Relaxed structures: Fm-3m TaC(100) on Fm-3m TiN(100)

1 cell of TaC(100) on 1 of TiN(100), with [01-1] along [011]; the film is strained by −5.0% and −5.0% in the plane and +1.2% along its normal. The learned potential PET-MAD placed the film on the substrate, for up to three pairs of terminations. DFT then relaxed up to 6 Å on each side of the interface, with the rest of the substrate held and the rest of the film rigid, and the same atoms of each slab alone.

The interface (6 C, 6 N, 6 Ta and 6 Ti atoms), relaxed in r2SCAN+rVV10:
24
Lattice="2.9929 0 0 0 2.9929 0 0 0 38.4" pbc="T T F"
N 0.001 2.993 7.072
Ti 1.496 1.494 7.254
N 1.496 1.495 9.235
Ti 2.991 2.991 9.255
Ti 1.494 1.496 11.335
N 2.992 2.992 11.365
N 1.494 1.496 13.448
Ti 2.991 2.992 13.459
N 2.991 2.993 15.549
Ti 1.495 1.496 15.569
Ti 2.991 2.993 17.633
N 1.494 1.496 17.678
Ta 1.494 1.496 19.844
C 2.991 0 19.859
C 1.494 1.496 22.078
Ta 2.991 0 22.168
Ta 1.494 1.497 24.344
C 2.991 0 24.444
Ta 2.991 0 26.655
C 1.494 1.497 26.656
Ta 1.492 1.498 28.855
C 2.987 0.002 28.955
Ta 2.992 0.004 31.047
C 1.495 1.5 31.331

The strained slab of Fm-3m TaC(100) alone (6 C and 6 Ta atoms), relaxed in r2SCAN+rVV10:
12
Lattice="2.9929 0 0 0 2.9929 0 0 0 25.6" pbc="T T F"
C 0 2.987 6.966
Ta 1.497 1.491 7.231
C 1.496 1.49 9.29
Ta 2.993 2.987 9.514
Ta 1.497 1.491 11.609
C 0 2.987 11.743
C 1.496 1.491 13.938
Ta 0 2.987 13.937
Ta 1.494 1.491 16.137
C 2.99 2.988 16.238
Ta 0.002 2.99 18.33
C 1.497 1.494 18.614
